Relaxed structures from a DFT study of a regular Zn-O bond near the interface of amorphous Al2O3 on amorphous InGaZn4O7

They can include metastable forms and reference structures, such as a clean host or a free molecule. Learned potentials proposed many of the starting structures, and made any amorphous part.

A reaction's end (Al52Ga11H2In11O156Zn44), relaxed in r2SCAN:
276
Lattice="11 0 0 0 11 0 0 0 25.5228" pbc="T T T"
Zn 0.5 1.302 0.062
O 5.569 3.771 0.137
O 8.581 7.683 0.124
Zn 4.817 8.076 0.216
Al 10.596 4.601 0.375
Zn 10.485 7.885 0.43
Ga 6.675 0.487 0.498
Zn 2.104 6.962 0.455
O 7.285 9.816 0.549
In 7.56 5.824 0.617
O 3.864 6.375 0.643
O 3.165 9.048 0.79
H 1.768 3.728 1.063
Zn 8.642 2.328 1.384
O 3.673 1.749 1.493
O 6.203 7.196 1.537
H 3.185 2.609 1.552
O 2.409 4.183 1.637
O 10.458 1.539 1.767
O 7.8 4.044 2.036
O 6.839 1.413 2.086
O 1.022 7.433 2.142
In 7.801 8.491 2.094
O 10.688 4.435 2.165
In 5.803 3.288 2.255
Zn 4.549 6.58 2.425
Zn 1.337 5.535 2.626
O 8.883 6.689 2.625
Zn 2.429 8.854 2.598
Zn 10.713 10.896 2.755
O 9.588 9.364 2.943
O 1.639 10.592 3.016
Ga 2.994 0.839 3.051
Zn 0.326 2.735 3.171
O 4.782 4.879 3.268
Zn 10.501 7.649 3.5
In 8.986 4.846 3.635
O 6.986 9.627 3.633
O 3.828 7.901 3.663
O 4.421 0.003 3.781
Zn 6.329 0.644 3.83
O 2.158 2.317 3.84
O 5.508 2.549 4.304
Zn 5.347 8.919 4.43
O 1.949 5.418 4.485
In 3.413 3.786 4.643
Ga 8.668 10.025 4.592
O 10.215 3.331 4.719
O 10.291 0.175 4.771
Zn 5.708 5.724 4.809
O 0.893 8.322 4.846
O 9.945 6.248 5.142
Zn 2.59 7.279 5.074
O 7.535 4.993 5.215
Zn 0.979 10.268 5.218
O 7.689 0.468 5.339
O 6.34 7.355 5.548
Zn 4.279 0.457 5.684
In 0.377 4.78 5.799
O 8.907 8.632 5.778
Zn 9.449 1.595 5.896
Ga 8.118 6.848 5.897
O 4.637 4.629 6.067
O 2.428 0.183 6.167
In 6.459 3.225 6.154
O 5.13 9.752 6.172
In 10.724 7.896 6.603
O 1.853 3.544 6.665
O 3.255 7.735 6.831
Zn 6.674 10.818 6.894
O 5.377 1.463 6.977
Zn 1.545 1.618 7.011
O 8.208 2.471 7.141
Zn 5.334 8.161 7.235
O 0.728 9.483 7.44
Zn 2.766 9.58 7.437
O 0.598 6.14 7.465
O 10.723 1.484 7.582
O 8.728 6.892 7.728
Zn 4.691 5.12 7.949
O 6.264 4.051 8.181
Zn 2.366 6.777 8.227
O 6.774 9.653 8.431
Zn 4.261 1.173 8.543
Zn 9.727 2.864 8.542
Ga 2 3.814 8.524
O 5.593 6.767 8.52
Zn 0.039 10.84 8.626
Zn 7.017 2.372 8.783
Zn 7.313 5.633 8.834
O 2.586 2.097 8.881
O 3.855 10.29 8.898
Zn 10.263 5.713 8.96
O 3.138 5.112 9.119
In 8.35 8.513 9.138
O 8.805 4.472 9.334
O 0.419 3.986 9.422
O 9.518 10.144 9.697
O 2.37 7.733 9.845
O 5.702 1.409 9.907
O 8.577 2.05 10.071
Zn 5.712 10.238 10.07
O 10.434 7.154 10.244
O 1.173 10.968 10.236
O 7.529 7.081 10.41
Zn 5.522 7.28 10.383
In 2.857 9.614 10.68
Ga 8.565 0.381 10.823
In 2.147 1.7 10.966
Ga 1.08 7.272 11.042
Ga 8.433 3.689 11.101
Zn 3.473 5.117 11.213
O 4.776 8.848 11.237
O 6.609 3.915 11.332
Ga 5.414 2.484 11.367
Zn 0.42 4.407 11.378
Zn 10.794 9.995 11.398
O 7.173 10.385 11.363
O 3.711 3.195 11.501
Zn 8.976 6.959 11.726
O 3.494 0.322 11.799
O 9.613 4.951 11.833
O 4.942 6.149 11.938
O 1.708 5.784 12.039
O 1.196 8.818 12.03
O 9.788 0.433 12.184
O 0.731 2.668 12.154
O 9.393 8.656 12.641
Zn 6.474 5.313 12.761
O 8.454 2.654 12.879
Zn 4.741 7.856 12.975
Zn 7.737 9.591 13.026
O 5.639 1.639 13.109
Ga 10.185 1.997 13.123
Al 4.126 0.549 13.401
O 8.003 6.245 13.602
Zn 0.008 8.591 13.676
Zn 9.675 5.304 13.787
O 3.015 7.552 13.873
Zn 4.308 3.278 14.041
Al 2.009 6.092 14.016
Ga 7.108 2.432 14.107
Zn 1.571 2.708 14.138
O 6.336 8.33 14.107
O 2.725 4.448 14.222
O 0.226 6.685 14.23
O 3.192 1.682 14.268
O 6.178 4.084 14.323
O 4.228 10.006 14.324
O 0.197 1.273 14.421
O 10.536 3.75 14.38
O 7.202 10.646 14.609
O 1.229 9.639 14.804
Al 2.853 8.947 14.93
Al 7.577 7.327 14.964
Al 5.776 9.774 15.259
Al 0.367 0.008 15.538
O 7.773 1.901 15.767
O 9.045 7.851 15.837
Al 8.119 0.196 15.979
Al 5.889 4.783 16.049
O 4.352 5.715 15.995
O 1.835 6.036 15.989
O 9.712 10.449 15.957
Al 10.751 3.782 16.103
Al 2.965 4.447 16.134
Al 0.194 6.732 16.062
O 4.582 3.255 16.152
O 6.858 6.37 16.238
O 1.492 3.263 16.254
O 5.314 0.175 16.568
O 10.094 5.434 16.574
O 3.177 8.473 16.587
O 6.342 8.907 16.702
O 0.948 0.511 17.04
O 7.368 4.15 16.977
Al 9.736 8.99 16.964
Al 4.827 1.799 17.119
O 0.34 8.224 17.07
O 9.839 2.859 17.224
Al 3.489 6.519 17.384
Al 1.621 1.991 17.522
Al 7.936 2.54 17.537
Al 8.503 5.4 17.5
O 7.723 0.019 17.726
Al 6.41 7.476 17.801
Al 1.93 8.726 17.846
O 3.062 4.748 17.916
O 3.285 1.548 17.972
Al 6.062 10.259 17.99
O 6.146 2.331 18.243
O 5.01 6.569 18.42
O 7.758 6.61 18.58
O 2.408 7.235 18.605
O 9.485 9.448 18.667
O 1.081 2.94 18.911
O 2.222 10.092 18.903
O 9.147 4.583 19.049
O 8.781 1.903 19.093
Al 10.182 3.09 19.071
O 5.992 8.828 19.084
Al 8.921 0.142 19.24
Al 3.33 0.398 19.334
O 5.082 0.12 19.373
Al 2.501 4.194 19.46
Al 5.699 3.062 19.777
O 1.136 5.304 20.05
Al 10.027 8.504 20.046
O 3.893 3.091 20.105
O 6.438 4.658 20.062
Al 8.188 5.626 20.132
Al 5.194 5.918 20.054
O 0.75 8.443 20.169
O 10.695 0.268 20.293
Al 2.032 6.982 20.313
O 9.375 6.981 20.442
Al 1.208 10.173 20.493
O 3.569 5.583 20.615
Al 5.045 8.633 20.566
O 7.744 10.814 20.566
Al 6.09 0.322 20.917
O 2.494 0.439 20.923
O 10.489 3.072 20.907
O 3.318 8.335 20.951
O 5.776 2.024 21.225
O 5.876 7.139 21.163
Al 0.576 4.36 21.394
O 9.528 9.173 21.62
Al 10.694 1.482 21.651
O 5.315 9.939 21.71
Al 4.092 2.661 21.89
O 2.211 3.749 22.023
O 8.377 5.563 22.007
O 1.827 6.666 22.108
Al 9.035 7.315 22.162
Al 8.426 10.464 22.224
O 0.954 10.071 22.445
O 9.198 1.135 22.499
Al 3.283 5.366 22.489
Al 2.974 8.075 22.729
Al 2.26 0.357 22.761
O 4.689 4.103 22.815
O 0.958 1.712 22.931
O 6.848 0.259 23.023
O 3.828 1.27 23.03
O 10.807 4.762 22.961
O 7.635 7.963 22.98
O 4.224 6.847 23.12
Al 6.003 7.185 23.052
O 7.546 3.367 23.329
Al 8.955 4.56 23.296
O 10.43 7.476 23.275
Al 10.63 9.285 23.416
Al 7.876 1.649 23.537
O 3.342 9.772 23.465
Al 5.146 10.372 23.476
Al 0.834 6.374 23.648
Al 1.568 3.377 23.778
O 9.009 9.935 23.879
Al 6.044 4.181 23.972
O 2.215 5.151 24.032
O 6.521 5.851 24.187
O 1.919 7.871 24.214
O 5.793 8.762 24.208
Al 7.739 8.883 24.574
O 2.959 2.91 24.785
O 2.106 0.38 24.973
Al 2.121 9.549 24.968
O 5.093 0.368 25.072
Al 3.632 1.365 25.056
O 9.041 4.726 25.077
O 0.386 3.207 25.178
O 0.288 9.509 25.163
O 8.024 1.527 25.259
O 0.317 6.14 25.442
Zn 3.656 4.585 25.505

A reaction's end (Al52Ga11H2In11O156Zn44), relaxed in r2SCAN:
276
Lattice="11 0 0 0 11 0 0 0 25.5228" pbc="T T T"
Zn 3.463 4.517 0.003
Al 3.564 1.358 0.066
O 8.591 7.736 0.12
Zn 0.479 1.32 0.187
Zn 4.852 8.021 0.18
Zn 10.51 7.877 0.334
Al 10.707 4.536 0.36
Ga 6.673 0.503 0.527
Zn 2.166 7 0.49
In 7.652 5.861 0.648
O 3.915 6.289 0.6
O 7.261 9.835 0.561
O 3.179 8.952 0.804
Zn 8.582 2.388 1.41
O 6.208 7.194 1.534
O 2.301 4.353 1.622
O 3.932 1.892 1.726
O 10.375 1.559 1.829
O 7.637 4.065 2.045
O 6.86 1.405 2.135
H 2.471 3.508 2.058
O 1.002 7.485 2.131
In 7.79 8.512 2.102
O 10.609 4.418 2.161
In 5.671 3.177 2.435
Zn 4.546 6.531 2.403
O 8.857 6.681 2.588
Zn 2.445 8.909 2.627
Zn 1.235 5.593 2.656
Zn 10.732 10.912 2.8
O 9.576 9.383 2.974
Ga 3.045 0.934 3.088
O 1.677 10.662 3.06
Zn 0.252 2.756 3.198
O 4.737 4.859 3.342
Zn 10.491 7.669 3.484
In 8.915 4.853 3.626
O 3.827 7.873 3.652
O 6.981 9.605 3.672
O 2.124 2.422 3.805
O 4.415 10.981 3.829
Zn 6.339 0.585 3.861
O 5.484 2.48 4.448
O 1.863 5.465 4.521
Zn 5.305 8.93 4.453
Ga 8.678 10.026 4.623
O 10.156 3.361 4.743
O 10.302 0.188 4.801
In 3.308 3.856 4.771
Zn 5.681 5.741 4.848
O 0.89 8.361 4.833
O 9.899 6.293 5.122
Zn 2.575 7.302 5.072
O 7.508 4.997 5.233
Zn 1.021 10.31 5.224
O 7.694 0.452 5.377
O 6.338 7.369 5.573
Zn 4.329 0.529 5.711
In 0.298 4.808 5.823
O 8.899 8.662 5.845
Zn 9.437 1.594 5.921
Ga 8.112 6.866 5.925
O 4.619 4.656 6.122
O 2.464 0.246 6.169
In 6.458 3.243 6.202
O 5.095 9.762 6.205
In 10.74 7.942 6.595
O 1.826 3.571 6.659
O 3.252 7.737 6.827
Zn 6.675 10.797 6.923
Zn 1.535 1.626 7.043
O 5.425 1.457 7.065
O 8.214 2.491 7.161
Zn 5.35 8.165 7.259
O 0.771 9.517 7.422
Zn 2.826 9.606 7.404
O 0.568 6.172 7.465
O 10.718 1.491 7.599
O 8.704 6.876 7.752
Zn 4.684 5.124 8.004
O 6.252 4.047 8.223
Zn 2.354 6.799 8.225
O 6.764 9.618 8.445
Ga 1.987 3.831 8.527
O 5.584 6.77 8.545
Zn 4.252 1.177 8.582
Zn 9.716 2.873 8.554
Zn 0.049 10.837 8.628
Zn 6.999 2.346 8.792
O 2.577 2.115 8.882
Zn 7.303 5.634 8.858
O 3.855 10.295 8.918
Zn 10.237 5.731 8.962
O 3.111 5.13 9.134
In 8.355 8.504 9.165
O 8.795 4.476 9.35
O 0.401 4.001 9.409
O 9.524 10.145 9.69
O 2.352 7.741 9.847
O 5.697 1.393 9.941
O 8.566 2.047 10.072
Zn 5.705 10.231 10.081
O 10.417 7.168 10.249
O 1.172 10.973 10.241
O 7.522 7.078 10.435
Zn 5.52 7.285 10.403
In 2.85 9.614 10.688
Ga 8.566 0.378 10.821
In 2.145 1.7 10.973
Ga 1.067 7.276 11.045
Ga 8.424 3.686 11.105
Zn 3.462 5.115 11.228
O 6.602 3.914 11.34
O 4.767 8.85 11.252
Ga 5.41 2.485 11.383
Zn 0.41 4.406 11.368
Zn 10.792 9.998 11.402
O 7.186 10.362 11.351
O 3.704 3.192 11.498
Zn 8.972 6.957 11.746
O 3.482 0.32 11.815
O 9.609 4.947 11.834
O 4.934 6.144 11.946
O 1.695 5.781 12.03
O 1.191 8.822 12.036
O 9.785 0.435 12.182
O 0.729 2.672 12.153
O 9.396 8.661 12.645
Zn 6.469 5.313 12.763
O 8.454 2.649 12.871
Zn 4.74 7.848 12.984
Zn 7.74 9.587 13.024
O 5.636 1.636 13.12
Ga 10.185 1.997 13.127
Al 4.125 0.539 13.413
O 8.002 6.239 13.599
Zn 0.009 8.598 13.682
Zn 9.665 5.284 13.784
O 3.003 7.54 13.853
Zn 4.316 3.271 14.05
Al 1.993 6.08 13.998
Ga 7.114 2.43 14.104
Zn 1.58 2.692 14.131
O 6.342 8.326 14.105
O 2.728 4.438 14.197
O 0.205 6.678 14.197
O 3.201 1.669 14.294
O 6.191 4.082 14.323
O 4.232 9.989 14.328
O 0.212 1.251 14.403
O 10.521 3.729 14.38
O 7.205 10.647 14.599
O 1.24 9.628 14.826
Al 2.86 8.923 14.923
Al 7.581 7.318 14.963
Al 5.789 9.765 15.255
Al 0.369 0.003 15.543
O 7.8 1.897 15.753
O 9.067 7.821 15.824
O 1.803 6.013 15.945
O 9.713 10.424 15.943
Al 8.129 0.188 15.968
Al 5.897 4.785 16.046
O 4.349 5.712 15.975
Al 0.166 6.722 16.026
O 4.595 3.261 16.141
Al 10.756 3.776 16.099
Al 2.954 4.459 16.111
O 1.494 3.261 16.235
O 6.838 6.377 16.23
O 5.325 0.161 16.555
O 10.099 5.419 16.574
O 3.196 8.415 16.568
O 6.388 8.91 16.697
O 7.39 4.156 16.98
Al 9.736 8.969 16.959
O 0.902 0.537 17.051
Al 4.838 1.794 17.087
O 0.337 8.195 17.054
O 9.848 2.865 17.233
Al 3.53 6.509 17.384
Al 1.621 2 17.507
Al 7.957 2.53 17.519
Al 8.54 5.377 17.529
O 7.739 0.031 17.718
Al 6.436 7.468 17.792
Al 1.929 8.657 17.809
O 3.288 1.535 17.919
O 3.062 4.751 17.891
Al 6.085 10.256 17.982
O 6.165 2.328 18.194
O 5.043 6.548 18.411
O 7.798 6.616 18.569
O 2.44 7.208 18.606
O 9.469 9.427 18.658
O 2.223 10.041 18.816
O 1.096 2.949 18.899
O 8.784 1.907 19.096
Al 10.197 3.077 19.087
O 9.173 4.581 19.086
O 5.983 8.823 19.073
Al 8.935 0.143 19.237
Al 3.332 0.346 19.234
O 5.086 0.121 19.346
Al 2.51 4.193 19.437
Al 5.748 3.099 19.708
O 3.945 3.128 20.042
O 6.467 4.695 20.05
Al 10.01 8.491 20.043
O 1.151 5.296 20.051
Al 5.205 5.939 20.062
O 0.736 8.409 20.113
O 10.68 0.246 20.249
Al 8.193 5.631 20.151
Al 2.038 6.972 20.312
Al 1.193 10.139 20.401
O 9.363 6.979 20.475
O 3.573 5.612 20.608
Al 5.042 8.661 20.571
O 7.748 10.808 20.558
O 2.446 0.429 20.771
Al 6.095 0.351 20.893
O 10.541 3.028 20.925
O 3.305 8.375 20.965
O 5.879 2.078 21.142
O 5.868 7.167 21.173
Al 0.605 4.344 21.395
Al 10.752 1.427 21.648
O 9.537 9.178 21.626
O 5.319 9.969 21.705
Al 4.183 2.658 21.799
O 2.235 3.712 21.993
O 8.348 5.583 22.048
O 1.836 6.668 22.117
Al 9.028 7.321 22.193
Al 8.416 10.474 22.218
O 0.981 10.041 22.345
O 9.249 1.121 22.506
Al 3.293 5.371 22.47
Al 2.365 0.314 22.566
O 3.96 1.162 22.742
O 4.731 4.133 22.708
Al 2.95 8.103 22.743
O 1.076 1.603 22.912
O 10.811 4.822 22.916
O 6.851 0.324 23.012
O 7.624 7.997 22.99
O 4.215 6.875 23.124
Al 5.981 7.263 23.066
O 7.621 3.388 23.281
Al 9.026 4.58 23.3
O 10.437 7.487 23.298
Al 10.639 9.309 23.363
Al 5.075 10.577 23.433
Al 7.926 1.667 23.535
O 3.268 9.87 23.509
Al 0.852 6.356 23.652
Al 1.671 3.238 23.753
Al 6.124 4.273 23.773
O 9.004 9.956 23.871
O 2.236 5.069 24
O 6.505 5.902 24.224
O 1.934 7.873 24.232
O 5.757 8.855 24.191
Al 7.718 8.93 24.57
O 3.086 2.769 24.728
Al 2.119 9.583 25.03
O 5.072 0.54 25.088
O 0.378 3.133 25.053
O 9.103 4.725 25.095
O 0.292 9.539 25.097
O 7.985 1.574 25.27
H 5.483 2.687 25.252
O 5.636 3.628 25.427
O 0.379 6.114 25.448
O 2.124 0.358 25.491

A reaction's end (Al52Ga11H2In11O156Zn44), relaxed in r2SCAN:
276
Lattice="11 0 0 0 11 0 0 0 25.5228" pbc="T T T"
O 2.078 0.346 0.061
Al 3.518 1.333 0.135
Zn 3.207 4.385 0.116
O 8.564 7.805 0.176
Zn 0.549 1.49 0.315
Al 10.593 4.6 0.318
Zn 2.19 7.079 0.408
Zn 10.514 7.894 0.448
Zn 5.039 8.611 0.384
Ga 6.641 0.521 0.526
O 6.987 9.761 0.577
In 7.599 5.895 0.674
O 3.178 8.928 0.792
O 3.168 5.798 1.336
Zn 8.602 2.346 1.442
O 6.027 7.251 1.436
O 3.935 1.865 1.795
O 1.804 3.538 1.838
O 10.373 1.572 1.886
O 7.64 4.027 2.015
O 6.88 1.361 2.144
H 2.644 3.104 2.053
O 10.53 4.574 2.097
O 0.912 7.514 2.094
In 7.766 8.514 2.132
In 5.723 3.154 2.464
Zn 1.439 5.492 2.484
Zn 4.545 6.537 2.45
O 8.612 6.643 2.584
Zn 2.365 8.85 2.657
Zn 10.754 10.922 2.838
O 9.594 9.355 2.971
Zn 0.419 2.847 3.122
O 1.704 10.637 3.088
Ga 3.09 0.882 3.208
O 4.8 4.828 3.371
Zn 10.525 7.644 3.512
In 8.946 4.825 3.588
O 3.826 7.909 3.657
O 7.006 9.6 3.697
Zn 6.399 0.59 3.914
O 4.491 10.937 3.881
O 2.248 2.237 4.163
O 1.938 5.441 4.434
O 5.621 2.453 4.463
Zn 5.309 8.94 4.473
Ga 8.721 10 4.639
O 10.256 3.356 4.675
O 10.346 0.139 4.828
In 3.366 3.836 4.814
Zn 5.746 5.707 4.861
O 0.946 8.347 4.851
O 9.948 6.306 5.025
Zn 2.615 7.267 5.079
O 7.585 4.979 5.248
Zn 1.076 10.288 5.25
O 7.759 0.423 5.411
O 6.375 7.348 5.561
In 0.361 4.822 5.747
Zn 4.372 0.482 5.773
O 8.936 8.631 5.847
Zn 9.502 1.581 5.917
Ga 8.153 6.841 5.903
O 4.687 4.633 6.145
O 2.517 0.173 6.239
In 6.528 3.228 6.221
O 5.165 9.731 6.245
In 10.775 7.934 6.603
O 1.863 3.612 6.678
O 3.288 7.706 6.834
Zn 1.589 1.664 6.915
Zn 6.738 10.767 6.955
O 5.483 1.436 7.09
O 8.283 2.477 7.166
Zn 5.388 8.12 7.26
O 0.595 6.151 7.427
O 0.791 9.487 7.464
Zn 2.841 9.559 7.462
O 10.798 1.506 7.576
O 8.75 6.846 7.733
Zn 4.718 5.082 8.032
O 6.298 4.022 8.239
Zn 2.379 6.769 8.225
Ga 2.005 3.816 8.541
O 6.83 9.595 8.475
Zn 4.277 1.165 8.591
Zn 9.763 2.864 8.553
O 5.613 6.74 8.553
Zn 0.096 10.864 8.621
Zn 7.037 2.317 8.797
O 2.619 2.117 8.898
Zn 7.336 5.624 8.858
Zn 10.266 5.714 8.936
O 3.902 10.278 8.94
O 3.135 5.117 9.149
In 8.431 8.48 9.169
O 0.424 4.002 9.424
O 8.825 4.466 9.353
O 9.564 10.153 9.691
O 2.36 7.746 9.833
O 5.723 1.386 9.951
O 8.605 2.037 10.074
Zn 5.739 10.211 10.082
O 10.424 7.169 10.218
O 1.206 10.979 10.244
O 7.548 7.07 10.429
Zn 5.552 7.283 10.405
In 2.876 9.61 10.699
Ga 8.587 0.367 10.823
In 2.172 1.707 10.979
Ga 1.071 7.281 11.026
Ga 8.445 3.683 11.099
Zn 3.471 5.118 11.229
O 6.623 3.909 11.34
O 4.787 8.837 11.261
Ga 5.434 2.478 11.386
Zn 0.421 4.405 11.38
Zn 10.828 10.019 11.392
O 7.2 10.369 11.366
O 3.732 3.198 11.546
Zn 8.986 6.947 11.745
O 3.499 0.32 11.821
O 9.62 4.953 11.838
O 4.945 6.14 11.945
O 1.698 5.792 12.027
O 1.2 8.817 12.031
O 9.799 0.425 12.195
O 0.741 2.668 12.157
O 9.4 8.645 12.645
Zn 6.48 5.308 12.757
O 8.461 2.648 12.873
Zn 4.739 7.837 12.986
Zn 7.751 9.58 13.028
O 5.646 1.631 13.127
Ga 10.191 1.995 13.126
Al 4.132 0.545 13.42
O 7.999 6.234 13.608
Zn 0.013 8.601 13.673
Zn 9.665 5.29 13.788
O 3.001 7.543 13.859
Zn 4.301 3.287 14.01
Al 1.988 6.088 14
Ga 7.113 2.438 14.1
Zn 1.577 2.694 14.14
O 6.333 8.318 14.11
O 2.716 4.449 14.205
O 0.205 6.684 14.206
O 3.203 1.677 14.294
O 6.179 4.084 14.318
O 4.224 9.99 14.326
O 0.208 1.259 14.416
O 10.522 3.735 14.377
O 7.205 10.631 14.603
O 1.232 9.633 14.827
Al 2.853 8.929 14.924
Al 7.569 7.313 14.964
Al 5.778 9.761 15.246
Al 0.359 0.005 15.549
O 7.787 1.897 15.75
O 9.038 7.833 15.834
Al 8.119 0.19 15.967
Al 5.879 4.783 16.038
O 4.343 5.723 15.987
O 1.804 6.027 15.962
Al 0.164 6.724 16.033
O 9.704 10.43 15.951
O 4.572 3.271 16.133
Al 10.741 3.785 16.096
Al 2.953 4.46 16.115
O 1.48 3.274 16.238
O 6.84 6.372 16.242
O 5.308 0.171 16.538
O 10.077 5.429 16.567
O 3.177 8.425 16.573
O 6.335 8.904 16.701
O 7.368 4.155 16.97
Al 9.717 8.974 16.963
O 0.886 0.544 17.059
Al 4.811 1.798 17.071
O 0.317 8.201 17.055
O 9.833 2.868 17.225
Al 3.499 6.517 17.386
Al 1.594 2.014 17.507
Al 7.937 2.539 17.51
Al 8.499 5.402 17.505
O 7.713 0.02 17.712
Al 6.402 7.476 17.802
Al 1.908 8.664 17.805
O 3.261 1.545 17.911
O 3.047 4.755 17.899
Al 6.052 10.257 17.966
O 6.138 2.335 18.183
O 5.006 6.572 18.428
O 7.766 6.628 18.575
O 2.41 7.22 18.615
O 9.446 9.428 18.663
O 2.185 10.043 18.821
O 1.068 2.96 18.902
O 8.758 1.91 19.079
Al 10.165 3.088 19.074
O 9.135 4.588 19.066
O 5.964 8.839 19.087
Al 8.907 0.146 19.226
Al 3.292 0.352 19.221
O 5.048 0.136 19.309
Al 2.476 4.207 19.442
Al 5.707 3.119 19.685
O 3.905 3.135 20.047
O 6.421 4.71 20.039
O 1.111 5.317 20.037
Al 8.158 5.633 20.136
Al 5.164 5.957 20.078
O 0.696 8.416 20.138
Al 9.969 8.495 20.056
O 10.641 0.254 20.248
Al 1.999 6.982 20.319
Al 1.151 10.146 20.404
O 9.338 6.973 20.479
O 7.715 10.835 20.548
O 3.535 5.614 20.62
Al 5.012 8.673 20.577
O 2.415 0.432 20.766
Al 6.06 0.369 20.833
O 10.497 3.042 20.916
O 3.276 8.379 20.981
O 5.851 2.089 21.116
O 5.817 7.183 21.203
Al 0.545 4.375 21.378
Al 10.711 1.44 21.641
O 9.451 9.184 21.628
O 5.271 10.019 21.669
Al 4.182 2.656 21.788
O 2.164 3.749 21.997
O 8.277 5.577 22.023
O 1.8 6.663 22.128
Al 8.978 7.316 22.192
Al 8.369 10.509 22.214
O 0.92 10.063 22.349
O 9.211 1.139 22.508
Al 3.242 5.36 22.485
Al 2.321 0.328 22.555
O 3.924 1.181 22.742
O 4.679 4.117 22.729
Al 2.928 8.102 22.749
O 1.042 1.616 22.892
O 10.746 4.856 22.892
O 6.809 0.355 23.017
Al 5.915 7.254 23.11
O 7.587 7.925 23.054
O 4.159 6.854 23.158
O 7.554 3.391 23.309
Al 8.956 4.592 23.279
O 10.395 7.506 23.271
Al 10.585 9.317 23.382
Al 5.034 10.63 23.39
Al 7.895 1.678 23.55
O 3.214 9.904 23.513
Al 0.784 6.368 23.643
Al 1.59 3.236 23.724
Al 6.052 4.265 23.822
O 8.931 9.97 23.879
O 2.203 5.062 24.034
O 5.704 8.916 24.108
O 1.907 7.892 24.223
O 6.413 5.894 24.282
Al 7.675 8.923 24.563
O 2.966 2.714 24.77
O 0.258 3.188 24.988
Al 2.065 9.612 25.026
O 5.019 0.545 25.104
O 9.01 4.798 25.052
O 0.253 9.524 25.094
O 7.977 1.541 25.282
H 5.363 2.678 25.268
O 0.325 6.141 25.409
O 5.53 3.612 25.458
